Relaxed structures from a DFT study of Pt on Si's site in GeSi3 (P-4m2)

They can include metastable forms and reference structures, such as a clean host or a free molecule. Learned potentials proposed many of the starting structures, and made any amorphous part.

A periodic cell (Ge12PtSi35), relaxed in r2SCAN:
48
Lattice="-3.8855 -7.7711 -5.4926 3.8855 -7.7711 5.4926 -7.7711 3.8855 5.4926" pbc="T T T"
Ge -3.905 -7.743 -5.46
Si -5.985 -5.818 -2.732
Si -1.931 -7.694 -1.507
Si -1.959 -3.976 -1.494
Si -1.952 -11.652 -1.394
Si -5.836 -7.771 -1.422
Si -5.859 -3.866 -1.397
Ge -3.86 -7.746 -0.058
Ge -0.021 -11.671 0.03
Ge -7.748 -7.783 0.019
Ge -3.869 -3.906 -0.047
Ge -7.765 -3.853 0.067
Si -3.896 -9.694 1.38
Si -0.038 -9.704 1.378
Si -7.725 -5.838 1.415
Si -3.883 -5.833 1.391
Si -0.011 -5.838 1.385
Si -3.794 -1.95 1.368
Si 0.025 -1.952 1.362
Si -0.144 -13.59 1.541
Si -7.628 -1.943 1.564
Pt -9.717 -1.94 2.568
Si -1.965 -9.703 2.735
Si 1.903 -9.725 2.718
Si -9.69 -5.82 2.698
Si -1.944 -5.832 2.741
Si 1.929 -5.828 2.731
Si -1.891 -1.945 2.723
Si -5.818 -9.703 2.765
Si -5.799 -5.845 2.781
Si -5.66 -1.954 2.761
Si -5.828 -11.625 4.143
Si -5.822 -7.79 4.147
Si -1.961 -7.776 4.092
Si 1.923 -7.769 4.106
Si -5.789 -3.892 4.103
Si -1.941 -3.884 4.071
Si -5.797 -0.006 4.099
Ge -7.792 -3.874 5.429
Ge -7.793 -0.027 5.427
Ge -0.021 -7.763 5.498
Ge -3.862 -3.89 5.515
Ge -0.018 -3.875 5.49
Ge -3.873 -7.795 5.563
Si -3.903 -5.825 6.924
Si -0.099 -5.815 6.898
Si -3.88 -1.949 6.918
Si -1.988 -5.811 8.289

A periodic cell (Ge12PtSi35, atomic moments summing to 1 μB), relaxed in r2SCAN:
48
Lattice="-3.8855 -7.7711 -5.4926 3.8855 -7.7711 5.4926 -7.7711 3.8855 5.4926" pbc="T T T"
Si -5.829 -5.834 -2.767
Si -1.952 -11.632 -1.412
Si -5.82 -7.759 -1.407
Si -1.937 -7.702 -1.378
Si -1.953 -3.966 -1.379
Si -5.818 -3.892 -1.416
Ge -7.772 -7.763 -0.008
Ge -3.88 -7.774 0.009
Ge -0.003 -7.782 0.011
Ge -7.762 -3.877 -0.013
Ge -3.886 -3.877 0.011
Ge -0.005 -3.871 -0.001
Si 0.015 -13.592 1.417
Si -3.892 -9.726 1.415
Si 0 -9.739 1.407
Si -7.767 -5.816 1.397
Si -3.891 -5.826 1.411
Si 0.003 -5.825 1.404
Si -7.783 -1.941 1.42
Si -3.879 -1.928 1.424
Si 0.002 -1.918 1.411
Si 1.939 -9.776 2.743
Si -5.835 -9.716 2.75
Si -1.941 -9.715 2.744
Si -9.707 -5.772 2.734
Si -1.939 -5.816 2.743
Si 1.938 -5.825 2.739
Pt -9.715 -1.947 2.719
Si -5.829 -1.938 2.747
Si -5.832 -5.825 2.753
Si -1.934 -1.936 2.756
Si -5.828 -11.661 4.087
Si -5.828 -7.773 4.089
Si -1.933 -7.766 4.073
Si 1.944 -7.792 4.091
Si -5.836 -3.882 4.09
Si -1.946 -3.883 4.091
Si -5.836 0.007 4.085
Ge -7.781 -7.767 5.475
Ge -3.874 -7.778 5.481
Ge 0.002 -7.778 5.492
Ge -3.893 -3.887 5.497
Ge -0.002 -3.882 5.493
Si -3.896 -5.843 6.892
Si -0.012 -5.832 6.891
Si -3.89 -1.939 6.893
Si -1.953 -5.83 8.232
Ge -3.883 -3.888 10.977

A periodic cell (Ge12PtSi35, charge +2), relaxed in r2SCAN:
48
Lattice="-3.8855 -7.7711 -5.4926 3.8855 -7.7711 5.4926 -7.7711 3.8855 5.4926" pbc="T T T"
Si -5.809 -5.823 -2.723
Pt -1.931 -5.826 -2.671
Si -1.937 -11.679 -1.384
Si -1.95 -7.851 -1.418
Si -5.829 -7.778 -1.42
Si -5.841 -3.86 -1.395
Si -1.962 -3.815 -1.414
Ge -3.898 -7.765 -0.02
Ge -11.626 -3.897 -0.008
Ge -7.805 -3.898 -0.001
Ge -3.902 -3.894 -0.008
Si 0.056 -13.587 1.433
Si -3.877 -9.721 1.391
Si -0.01 -9.71 1.411
Si -7.762 -5.845 1.381
Si -3.875 -5.832 1.394
Si -0.014 -5.836 1.396
Si -7.813 -1.938 1.411
Si -3.902 -1.933 1.394
Si -0.027 -1.943 1.39
Si -5.826 -9.707 2.723
Si -1.952 -9.7 2.746
Si -9.715 -5.873 2.681
Si -5.827 -5.827 2.722
Si -1.946 -5.827 2.744
Si -1.956 -1.95 2.739
Si -5.849 -1.952 2.767
Si -5.827 -11.648 4.064
Si -5.821 -7.769 4.064
Si -1.948 -7.77 4.094
Si 1.939 -7.739 4.123
Si -5.82 -3.903 4.083
Si -1.939 -3.888 4.08
Si -5.821 0.008 4.077
Ge -3.909 -7.751 5.49
Ge -0.01 -7.77 5.493
Ge -7.736 -7.741 5.481
Ge -7.771 -3.885 5.459
Ge -3.876 -3.883 5.476
Ge 0.003 -3.882 5.48
Ge -7.769 -0.017 5.454
Ge -3.88 -0.012 5.47
Si -3.864 -5.815 6.887
Si 0.02 -5.822 6.88
Si -3.881 -1.947 6.878
Si -5.816 -5.781 8.197
Si -1.92 -5.83 8.228
Si -5.824 -1.943 8.204

A periodic cell (Ge12PtSi35, charge -2), relaxed in r2SCAN:
48
Lattice="-3.8855 -7.7711 -5.4926 3.8855 -7.7711 5.4926 -7.7711 3.8855 5.4926" pbc="T T T"
Si -5.85 -5.851 -2.825
Si -1.976 -11.587 -1.456
Si -5.803 -3.925 -1.456
Si -5.82 -7.746 -1.409
Si -1.913 -7.564 -1.383
Si -1.978 -4.091 -1.35
Ge -0.067 -11.689 -0.034
Ge -3.855 -7.765 -0.001
Ge -0.013 -7.79 0.025
Ge -7.724 -3.871 -0.042
Ge -3.893 -3.85 0.027
Ge -0.041 -3.839 0.019
Si -0.018 -13.607 1.387
Si -0.013 -9.767 1.381
Si -3.913 -9.717 1.408
Si -7.772 -5.8 1.396
Si -3.911 -5.817 1.411
Si 0.01 -5.815 1.393
Si -7.774 -1.977 1.424
Si -3.869 -1.905 1.439
Si 0.021 -1.885 1.403
Pt -9.736 -1.93 2.628
Si -1.95 -9.729 2.727
Si -1.941 -5.813 2.728
Si 1.923 -5.823 2.747
Si -5.819 -1.922 2.718
Si 1.899 -9.866 2.761
Si -5.849 -9.724 2.755
Si -5.84 -5.83 2.768
Si -9.705 -5.684 2.755
Si -1.918 -1.922 2.752
Si 1.93 -7.839 4.041
Si -5.836 -11.672 4.097
Si -5.849 -7.781 4.106
Si -1.952 -7.766 4.052
Si -5.852 -3.864 4.08
Si -1.962 -3.88 4.083
Si -5.87 0.003 4.088
Ge -3.869 -7.818 5.482
Ge -0.006 -7.773 5.472
Ge 3.844 -7.752 5.454
Ge -3.915 -3.904 5.501
Ge -0.016 -3.878 5.484
Ge -3.903 0.018 5.481
Si -3.94 -5.874 6.894
Si -0.054 -5.833 6.89
Si -3.904 -1.939 6.888
Si -1.995 -5.832 8.23

A periodic cell (Ge12PtSi35, charge -2, atomic moments summing to 1 μB), relaxed in r2SCAN:
48
Lattice="-3.8855 -7.7711 -5.4926 3.8855 -7.7711 5.4926 -7.7711 3.8855 5.4926" pbc="T T T"
Si -5.895 -5.83 -2.775
Si -1.93 -7.688 -1.483
Si -1.944 -3.973 -1.474
Si -1.951 -11.647 -1.416
Si -5.819 -7.76 -1.413
Si -5.828 -3.895 -1.417
Ge -0.035 -15.516 0.019
Ge -0.037 -11.687 0.024
Ge -7.758 -7.76 0.01
Ge -3.845 -7.774 -0.029
Ge -0.034 -7.782 -0.029
Ge -3.853 -3.883 -0.027
Ge -0.035 -3.869 -0.025
Ge -7.738 -3.849 0.039
Si -3.905 -9.71 1.4
Si -0.014 -9.723 1.391
Si -7.75 -5.819 1.42
Si -3.884 -5.829 1.387
Si 0.007 -5.826 1.367
Si -3.835 -1.943 1.399
Si 0.037 -1.931 1.393
Si -0.052 -13.607 1.473
Si -7.709 -1.942 1.499
Pt -9.716 -1.941 2.629
Si -1.953 -9.718 2.737
Si -1.928 -5.824 2.729
Si 1.93 -5.828 2.738
Si -5.744 -1.933 2.739
Si -1.904 -1.93 2.733
Si -5.831 -9.716 2.772
Si 1.902 -9.739 2.762
Si -9.7 -5.805 2.758
Si -5.806 -5.836 2.776
Si -5.832 -11.648 4.14
Si -5.831 -7.782 4.136
Si -1.951 -7.766 4.072
Si 1.927 -7.781 4.076
Si -5.821 -3.874 4.094
Si -1.944 -3.88 4.073
Si -5.828 -0.002 4.102
Ge -3.861 -7.802 5.534
Ge -0.012 -7.767 5.494
Ge -3.882 -3.897 5.508
Ge -0.012 -3.888 5.495
Si -3.916 -5.839 6.92
Si -0.067 -5.828 6.906
Si -3.884 -1.941 6.902
Si -1.981 -5.818 8.274

A periodic cell (Ge12PtSi35, charge -4), relaxed in r2SCAN:
48
Lattice="-3.8855 -7.7711 -5.4926 3.8855 -7.7711 5.4926 -7.7711 3.8855 5.4926" pbc="T T T"
Si -5.79 -5.825 -2.84
Si -1.948 -9.647 -2.687
Si -1.915 -7.65 -1.457
Si -1.954 -11.624 -1.448
Si -5.801 -7.728 -1.428
Si -5.795 -3.909 -1.449
Si -1.927 -3.948 -1.441
Ge -0.043 -11.705 -0.01
Ge -3.83 -7.787 -0.023
Ge -0.039 -7.793 0.008
Ge -7.766 -7.74 -0.017
Ge -3.839 -3.851 -0.016
Ge -7.716 -3.843 -0.004
Ge -0.038 -3.816 0.009
Si 0.082 -13.618 1.41
Si -0.006 -9.755 1.397
Si -3.909 -9.719 1.406
Si -7.786 -5.798 1.412
Si -3.886 -5.818 1.373
Si 0.027 -5.797 1.35
Si -7.797 -1.942 1.447
Si -3.88 -1.927 1.429
Si 0.032 -1.887 1.422
Si -1.945 -9.72 2.731
Si -1.911 -5.8 2.704
Pt -9.697 -1.909 2.699
Si -5.824 -1.909 2.716
Si -1.924 -1.905 2.74
Si -5.835 -9.712 2.767
Si 1.883 -9.738 2.797
Si -5.818 -5.818 2.753
Si 1.914 -7.763 4.03
Si -1.946 -7.744 4.039
Si -5.837 -11.662 4.113
Si -5.836 -7.759 4.11
Si -5.856 -3.855 4.077
Si -1.945 -3.867 4.065
Si -5.863 0.021 4.086
Ge -3.854 -7.808 5.502
Ge -0.009 -7.767 5.482
Ge 3.831 -7.738 5.471
Ge -3.901 -3.898 5.496
Ge -0.003 -3.892 5.488
Si -3.947 -5.855 6.915
Si -0.036 -5.836 6.905
Si -3.876 -1.928 6.882
Si -1.978 -5.815 8.236
Si -5.825 -1.916 8.208

A periodic cell (Ge12PtSi35, charge -3, atomic moments summing to 0.5 μB), relaxed in r2SCAN:
48
Lattice="-3.8855 -7.7711 -5.4926 3.8855 -7.7711 5.4926 -7.7711 3.8855 5.4926" pbc="T T T"
Si -5.825 -5.846 -2.82
Si -1.949 -9.638 -2.708
Si -1.969 -11.627 -1.439
Si -5.818 -7.751 -1.412
Si -1.932 -7.639 -1.416
Si -1.953 -4.031 -1.408
Si -5.81 -3.923 -1.441
Ge -0.058 -11.699 -0.011
Ge -3.854 -7.784 -0.001
Ge -0.041 -7.797 0.017
Ge -7.732 -3.861 -0.015
Ge -3.867 -3.868 0.003
Ge -0.046 -3.845 0.015
Si 0.02 -13.617 1.403
Si -0.011 -9.758 1.392
Si -3.917 -9.725 1.41
Si -7.785 -5.805 1.408
Si -3.904 -5.825 1.399
Si 0.012 -5.818 1.376
Si -7.796 -1.956 1.432
Si -3.883 -1.933 1.431
Si 0.02 -1.903 1.413
Si -1.952 -9.733 2.733
Si -1.932 -5.819 2.724
Si 1.926 -5.83 2.74
Pt -9.727 -1.947 2.668
Si -5.833 -1.928 2.716
Si -1.931 -1.925 2.747
Si 1.892 -9.805 2.782
Si -5.848 -9.729 2.764
Si -5.836 -5.832 2.766
Si -5.846 -11.675 4.112
Si -5.848 -7.78 4.111
Si -1.953 -7.766 4.053
Si 1.917 -7.814 4.05
Si -5.864 -3.868 4.087
Si -1.96 -3.882 4.081
Si -5.87 -0.002 4.09
Ge -3.866 -7.812 5.493
Ge -0.016 -7.78 5.485
Ge 3.832 -7.755 5.475
Ge -3.916 -3.905 5.502
Ge -0.018 -3.895 5.494
Ge -3.898 0.019 5.485
Si -3.94 -5.865 6.906
Si -0.044 -5.843 6.901
Si -3.898 -1.941 6.888
Si -1.985 -5.833 8.24

A periodic cell (Ge12PtSi35, charge -1, atomic moments summing to 0.5 μB), relaxed in r2SCAN:
48
Lattice="-3.8855 -7.7711 -5.4926 3.8855 -7.7711 5.4926 -7.7711 3.8855 5.4926" pbc="T T T"
Si -5.926 -5.821 -2.755
Si -1.949 -4.03 -1.45
Si -1.96 -11.614 -1.415
Si -5.829 -7.755 -1.406
Si -1.935 -7.631 -1.424
Si -5.836 -3.878 -1.404
Ge -0.025 -15.512 0.022
Ge -0.041 -11.666 0.008
Ge -7.762 -7.755 0.019
Ge -3.867 -7.758 -0.01
Ge -0.017 -7.764 -0.012
Ge -3.862 -3.896 -0.019
Ge -7.75 -3.843 0.039
Si -3.902 -9.705 1.405
Si -0.02 -9.72 1.386
Si -7.748 -5.806 1.42
Si -3.893 -5.825 1.414
Si 0.008 -5.822 1.399
Si -3.822 -1.941 1.395
Si 0.021 -1.928 1.382
Si -0.099 -13.573 1.479
Si -7.681 -1.914 1.497
Pt -9.723 -1.951 2.59
Si 1.913 -9.779 2.739
Si -1.952 -9.708 2.74
Si -9.705 -5.755 2.734
Si -1.935 -5.813 2.742
Si 1.935 -5.819 2.749
Si -5.724 -1.934 2.744
Si -1.904 -1.93 2.74
Si -5.827 -9.707 2.774
Si -5.817 -5.828 2.786
Si -5.831 -11.638 4.137
Si -5.832 -7.777 4.136
Si -1.946 -7.76 4.074
Si 1.933 -7.792 4.094
Si -5.817 -3.869 4.102
Si -1.948 -3.874 4.085
Si -5.815 0.005 4.097
Ge -3.858 -7.782 5.518
Ge -0.013 -7.766 5.496
Ge -3.885 -3.88 5.516
Ge -0.014 -3.874 5.496
Ge -7.79 -0.004 5.462
Si -3.907 -5.832 6.912
Si -0.07 -5.82 6.902
Si -3.883 -1.931 6.914
Si -1.982 -5.812 8.27

A periodic cell (Ge12PtSi35, charge -1, atomic moments summing to 1.5 μB), relaxed in r2SCAN:
48
Lattice="-3.8855 -7.7711 -5.4926 3.8855 -7.7711 5.4926 -7.7711 3.8855 5.4926" pbc="T T T"
Si -5.803 -5.825 -2.772
Si -1.946 -9.705 -2.726
Pt -1.933 -5.82 -2.714
Si -1.946 -11.656 -1.404
Si -1.943 -7.753 -1.42
Si -5.817 -7.75 -1.406
Si -5.818 -3.89 -1.409
Si -1.939 -3.892 -1.418
Ge -0.014 -15.528 0.003
Ge -3.889 -11.654 0.007
Ge -0.005 -11.672 0.006
Ge -7.771 -7.75 -0.005
Ge -3.868 -7.78 0.002
Ge -0.024 -7.789 0
Ge -7.762 -3.857 0.009
Ge -3.867 -3.861 -0.001
Ge -0.019 -3.845 0.002
Si 0.068 -13.606 1.437
Si -3.899 -9.719 1.418
Si -0.005 -9.734 1.414
Si -7.781 -5.81 1.409
Si -3.883 -5.818 1.39
Si 0.004 -5.817 1.376
Si -7.813 -1.929 1.44
Si -3.894 -1.926 1.427
Si 0.005 -1.91 1.423
Si -5.826 -5.82 2.745
Si -1.931 -5.81 2.732
Si -5.837 -9.71 2.764
Si -1.948 -9.712 2.754
Si 1.922 -9.708 2.767
Si -5.845 -1.926 2.751
Si -1.941 -1.923 2.757
Si -5.834 -11.656 4.103
Si -5.828 -7.759 4.097
Si -1.94 -7.754 4.073
Si 1.931 -7.758 4.086
Si -5.843 -3.876 4.088
Si -1.945 -3.876 4.085
Si -5.844 0.016 4.092
Ge -3.873 -7.775 5.501
Ge -0.006 -7.766 5.5
Ge -3.894 -3.882 5.496
Si -3.91 -5.828 6.904
Si -0.009 -5.827 6.906
Si -3.883 -1.931 6.891
Si -1.957 -5.819 8.242
Si -5.834 -1.933 8.223

A periodic cell (Ge12PtSi35, charge +1, atomic moments summing to 0.5 μB), relaxed in r2SCAN:
48
Lattice="-3.8855 -7.7711 -5.4926 3.8855 -7.7711 5.4926 -7.7711 3.8855 5.4926" pbc="T T T"
Ge -3.879 -7.757 -5.473
Si -5.902 -5.813 -2.722
Si -1.948 -11.657 -1.38
Si -5.833 -7.765 -1.412
Si -1.943 -7.769 -1.445
Si -5.851 -3.856 -1.389
Si -1.961 -3.888 -1.439
Ge 0.005 -11.637 0.015
Ge -7.759 -7.776 0.004
Ge -3.883 -7.751 -0.026
Ge -7.787 -3.873 0.035
Ge -3.888 -3.887 -0.018
Si -3.891 -9.704 1.395
Si -0.024 -9.7 1.406
Si -7.744 -5.835 1.404
Si -3.882 -5.823 1.398
Si -0.014 -5.828 1.399
Si -3.846 -1.931 1.392
Si -0.001 -1.94 1.386
Si -0.057 -13.578 1.488
Si -7.712 -1.936 1.481
Si -1.96 -9.695 2.749
Si 1.928 -9.689 2.724
Si -9.702 -5.838 2.698
Si -1.948 -5.822 2.749
Pt -9.712 -1.936 2.707
Si -1.923 -1.94 2.742
Si -5.826 -9.698 2.753
Si -5.814 -5.827 2.759
Si -5.755 -1.946 2.767
Si -5.829 -11.631 4.109
Si -5.824 -7.771 4.112
Si -1.955 -7.765 4.1
Si 1.93 -7.746 4.125
Si -5.808 -3.889 4.1
Si -1.944 -3.88 4.083
Si -5.813 0.006 4.095
Ge -3.893 -7.764 5.531
Ge -0.017 -7.758 5.503
Ge -7.781 -3.873 5.457
Ge -3.873 -3.881 5.503
Ge -0.013 -3.873 5.493
Ge -7.781 -0.011 5.452
Si -3.887 -5.815 6.914
Si -0.043 -5.811 6.897
Si -3.883 -1.941 6.905
Si -5.835 -1.934 8.223
Si -1.958 -5.816 8.266

A periodic cell (Ge12PtSi35), relaxed in r2SCAN:
48
Lattice="-3.8855 -7.7711 -5.4926 3.8855 -7.7711 5.4926 -7.7711 3.8855 5.4926" pbc="T T T"
Ge -3.877 -7.71 -5.427
Si -5.97 -5.829 -2.905
Si -5.839 -7.743 -1.477
Si -5.835 -3.92 -1.477
Si -1.94 -11.671 -1.36
Si -1.916 -7.753 -1.44
Si -1.924 -3.915 -1.441
Ge -3.886 -7.752 -0.061
Ge -3.886 -3.911 -0.058
Ge -7.75 -7.77 -0.008
Ge -7.732 -3.901 -0.006
Ge -0.01 -11.702 0.07
Si -3.911 -9.695 1.36
Si -7.744 -5.841 1.405
Si -3.894 -5.836 1.377
Si 0.01 -5.831 1.417
Si -7.615 -1.95 1.393
Si -3.837 -1.96 1.352
Si 0.041 -1.938 1.439
Si -0.019 -9.717 1.454
Pt 0.01 -13.599 1.601
Si -9.561 -1.949 2.621
Si -1.988 -9.708 2.731
Si -1.951 -5.827 2.727
Si -5.727 -1.952 2.744
Si -1.926 -1.942 2.72
Si -5.827 -9.71 2.751
Si 1.921 -9.707 2.787
Si -9.668 -5.833 2.766
Si -5.813 -5.844 2.764
Si -5.829 -11.633 4.128
Si -5.829 -7.796 4.134
Si -1.963 -7.766 4.069
Si 1.944 -7.744 4.139
Si -5.805 -3.894 4.089
Si -1.961 -3.88 4.064
Si -5.809 -0.005 4.085
Ge -3.87 -7.769 5.517
Ge -0.035 -7.762 5.487
Ge -7.762 -3.891 5.478
Ge -3.881 -3.888 5.508
Ge -0.038 -3.88 5.48
Ge -7.756 -0.003 5.474
Si -3.937 -5.824 6.916
Si -0.164 -5.816 6.884
Si -3.882 -1.942 6.897
Si -5.818 -1.936 8.248
Si -2.034 -5.819 8.273

A periodic cell (Ge12PtSi35, atomic moments summing to 1 μB), relaxed in r2SCAN:
48
Lattice="-3.8855 -7.7711 -5.4926 3.8855 -7.7711 5.4926 -7.7711 3.8855 5.4926" pbc="T T T"
Si -5.829 -5.828 -2.753
Si -1.947 -5.828 -2.752
Si -1.953 -11.652 -1.427
Si -5.832 -7.761 -1.399
Si -1.932 -7.769 -1.398
Si -5.835 -3.895 -1.394
Si -1.944 -3.883 -1.4
Ge -7.771 -7.775 0.011
Ge -3.88 -7.767 -0.007
Ge -7.773 -3.875 0.015
Ge -3.883 -3.877 -0.002
Si -0.009 -9.775 1.424
Si -3.878 -9.714 1.387
Si -7.77 -5.827 1.402
Si -3.878 -5.825 1.395
Si -0.001 -5.831 1.4
Si -7.771 -1.934 1.427
Si -3.876 -1.942 1.41
Si 0.005 -1.877 1.415
Pt 0 -13.6 1.464
Si -5.819 -9.716 2.728
Si -9.707 -5.803 2.744
Si -5.819 -5.818 2.734
Si -1.939 -5.83 2.747
Si 1.935 -5.831 2.735
Si -1.952 -9.726 2.756
Si -5.816 -1.94 2.751
Si -1.935 -1.927 2.752
Si -5.807 -11.661 4.064
Si -5.811 -7.774 4.069
Si -1.935 -7.776 4.092
Si 1.931 -7.778 4.072
Si -5.821 -3.89 4.086
Si -1.931 -3.882 4.081
Si -5.824 0.006 4.086
Ge -7.761 -11.599 5.435
Ge -7.772 -7.822 5.441
Ge -3.882 -7.784 5.496
Ge 0.007 -7.779 5.498
Ge -7.764 -3.915 5.493
Ge -3.877 -3.887 5.488
Ge 0.007 -3.891 5.492
Ge -7.772 0.028 5.487
Si -3.895 -5.834 6.884
Si 0.001 -5.834 6.896
Si -3.889 -1.955 6.897
Si -5.828 -5.852 8.232
Si -1.951 -5.843 8.217

A periodic cell (Ge12PtSi35, charge +2), relaxed in r2SCAN:
48
Lattice="-3.8855 -7.7711 -5.4926 3.8855 -7.7711 5.4926 -7.7711 3.8855 5.4926" pbc="T T T"
Si -2.013 -5.822 -2.765
Si -5.773 -5.816 -2.739
Si -1.953 -11.641 -1.386
Si -5.803 -7.771 -1.393
Si -1.978 -7.785 -1.396
Si -5.79 -3.859 -1.391
Si -1.98 -3.855 -1.4
Ge -3.891 -11.625 0.012
Ge -7.768 -7.755 0
Ge -3.887 -7.761 0.03
Ge -7.754 -3.891 0
Ge -3.882 -3.871 0.035
Pt -0.013 -13.588 1.351
Si -3.883 -9.702 1.427
Si -7.764 -5.825 1.405
Si -3.881 -5.819 1.423
Si -0.005 -5.817 1.434
Si -7.804 -1.933 1.394
Si -3.91 -1.924 1.425
Si 0.001 -9.665 1.477
Si -0.021 -1.969 1.453
Si -9.707 -5.813 2.736
Si -5.838 -9.696 2.752
Si -1.953 -9.685 2.778
Si -5.831 -5.804 2.752
Si -1.943 -5.809 2.766
Si -5.854 -1.93 2.764
Si -1.969 -1.936 2.767
Si -5.799 -11.634 4.09
Si -5.799 -7.759 4.097
Si -1.944 -7.743 4.114
Si 1.927 -7.736 4.117
Si -5.825 -3.874 4.097
Si -1.949 -3.873 4.108
Si -5.819 0.019 4.085
Ge -3.88 -7.756 5.514
Ge -0.008 -7.767 5.513
Ge -7.758 -7.667 5.479
Ge -7.777 -3.856 5.467
Ge -3.888 -3.869 5.505
Ge -7.774 -0.012 5.455
Ge -7.754 3.82 5.481
Si -3.869 -5.809 6.9
Si 0.039 -5.805 6.882
Si -3.882 -1.931 6.897
Si -1.92 -5.82 8.241
Si -5.816 -1.919 8.242
Si -5.797 -5.809 8.253

A periodic cell (Ge12PtSi35, charge -2), relaxed in r2SCAN:
48
Lattice="-3.8855 -7.7711 -5.4926 3.8855 -7.7711 5.4926 -7.7711 3.8855 5.4926" pbc="T T T"
Si -5.862 -5.824 -2.782
Si -1.935 -9.675 -2.736
Si -1.952 -11.657 -1.454
Si -5.856 -7.735 -1.417
Si -1.89 -7.742 -1.406
Si -5.879 -3.93 -1.399
Si -1.915 -3.919 -1.398
Ge 0.014 -7.856 0.027
Ge -3.874 -7.767 -0.049
Ge -7.788 -3.853 0.03
Ge -3.888 -3.882 -0.036
Ge -0.003 -3.822 0.024
Si -0.023 -9.87 1.39
Si -3.883 -9.718 1.351
Si -7.773 -5.825 1.402
Si -3.878 -5.83 1.375
Si 0.001 -5.844 1.373
Si -3.844 -1.955 1.396
Si 0.034 -1.799 1.385
Si -7.745 -1.929 1.464
Pt 0.011 -13.622 1.56
Si -1.962 -9.76 2.738
Si 1.91 -9.779 2.732
Si -5.81 -9.735 2.71
Si 1.913 -5.851 2.729
Si -5.811 -5.837 2.727
Si -1.936 -5.845 2.734
Si -5.78 -1.95 2.743
Si -9.679 -1.942 2.737
Si -1.904 -1.91 2.736
Si -5.813 -11.688 4.04
Si 1.952 -7.815 4.04
Si -5.841 -7.793 4.06
Si -1.931 -7.803 4.075
Si -5.82 -3.906 4.081
Si -1.921 -3.88 4.059
Si -5.828 -0.006 4.091
Ge -7.752 -11.481 5.404
Ge -7.801 -7.966 5.433
Ge -3.89 -7.809 5.482
Ge 0.026 -7.789 5.478
Ge -3.873 -3.903 5.481
Ge 0.011 -3.921 5.484
Ge -3.88 -0.018 5.51
Si -3.924 -5.859 6.878
Si -0.031 -5.862 6.906
Si -3.901 -1.972 6.899
Si -1.977 -5.868 8.195

A periodic cell (Ge12PtSi35, charge -1, atomic moments summing to 0.5 μB), relaxed in r2SCAN:
48
Lattice="-3.8855 -7.7711 -5.4926 3.8855 -7.7711 5.4926 -7.7711 3.8855 5.4926" pbc="T T T"
Si -5.929 -5.839 -2.861
Si -5.85 -7.739 -1.457
Si -5.853 -3.937 -1.454
Si -1.934 -11.664 -1.407
Si -1.9 -7.742 -1.432
Si -1.916 -3.923 -1.429
Ge -3.88 -7.76 -0.068
Ge -3.886 -3.902 -0.059
Ge -0.01 -11.788 0.013
Ge -7.753 -7.78 0.006
Ge -7.752 -3.878 0.005
Si -3.897 -9.706 1.347
Si -0.022 -9.796 1.421
Si -7.757 -5.831 1.402
Si -3.884 -5.836 1.368
Si 0.011 -5.839 1.392
Si -3.831 -1.963 1.364
Si -7.656 -1.94 1.422
Si 0.042 -1.869 1.411
Pt 0.017 -13.605 1.606
Si -5.813 -9.719 2.728
Si -1.978 -9.738 2.73
Si -5.808 -5.838 2.74
Si -1.942 -5.838 2.722
Si 1.937 -5.836 2.743
Si -9.598 -1.947 2.667
Si -5.736 -1.95 2.742
Si -1.912 -1.931 2.724
Si 1.912 -9.742 2.761
Si -9.684 -5.811 2.762
Si -5.824 -11.651 4.09
Si -5.834 -7.789 4.093
Si -1.947 -7.785 4.065
Si 1.952 -7.778 4.092
Si -5.811 -3.899 4.084
Si -1.94 -3.885 4.056
Si -5.814 -0.003 4.087
Ge -7.761 -11.528 5.499
Ge -3.878 -7.788 5.495
Ge -0.007 -7.778 5.478
Ge -7.76 -3.933 5.497
Ge -3.873 -3.894 5.492
Ge -0.01 -3.903 5.475
Ge -7.764 0.03 5.491
Si -3.936 -5.84 6.896
Si -0.117 -5.84 6.889
Si -3.889 -1.955 6.899
Si -2.017 -5.836 8.24

A periodic cell (Ge12PtSi35, charge -1, atomic moments summing to 1.5 μB), relaxed in r2SCAN:
48
Lattice="-3.8855 -7.7711 -5.4926 3.8855 -7.7711 5.4926 -7.7711 3.8855 5.4926" pbc="T T T"
Si -5.813 -5.843 -2.772
Si -1.988 -5.821 -2.767
Si -1.929 -11.644 -1.423
Si -5.831 -7.77 -1.425
Si -1.93 -7.757 -1.421
Si -5.835 -3.911 -1.423
Si -1.925 -3.898 -1.416
Ge -7.761 -7.783 0.009
Ge -3.879 -7.78 -0.022
Ge -7.769 -3.876 0.007
Ge -3.876 -3.885 -0.027
Pt -0.012 -13.603 1.429
Si -3.886 -9.72 1.386
Si 0.003 -9.738 1.383
Si -7.76 -5.829 1.395
Si -3.874 -5.83 1.377
Si 0.002 -5.837 1.407
Si -3.87 -1.955 1.39
Si -7.791 -1.943 1.433
Si 0.022 -1.929 1.379
Si -5.826 -9.722 2.745
Si -1.938 -9.733 2.733
Si -9.706 -5.808 2.73
Si -5.809 -5.824 2.73
Si -1.944 -5.84 2.745
Si -5.81 -1.942 2.735
Si -1.92 -1.942 2.729
Si 1.937 -5.84 2.758
Si -5.825 -11.672 4.078
Si -5.823 -7.766 4.074
Si -1.939 -7.792 4.084
Si 1.951 -7.803 4.071
Si -5.818 -3.885 4.076
Si -1.93 -3.887 4.074
Si -5.814 -0.005 4.077
Ge -7.766 -7.782 5.473
Ge -3.885 -7.793 5.495
Ge 0.015 -7.786 5.483
Ge -7.764 -3.896 5.486
Ge -3.876 -3.893 5.489
Ge 0.015 -3.898 5.486
Ge -7.756 0.001 5.489
Si -3.888 -5.844 6.882
Si 0.008 -5.846 6.889
Si -3.895 -1.958 6.901
Si -5.833 -5.859 8.216
Si -1.941 -5.84 8.218
Ge -3.887 -3.877 10.967
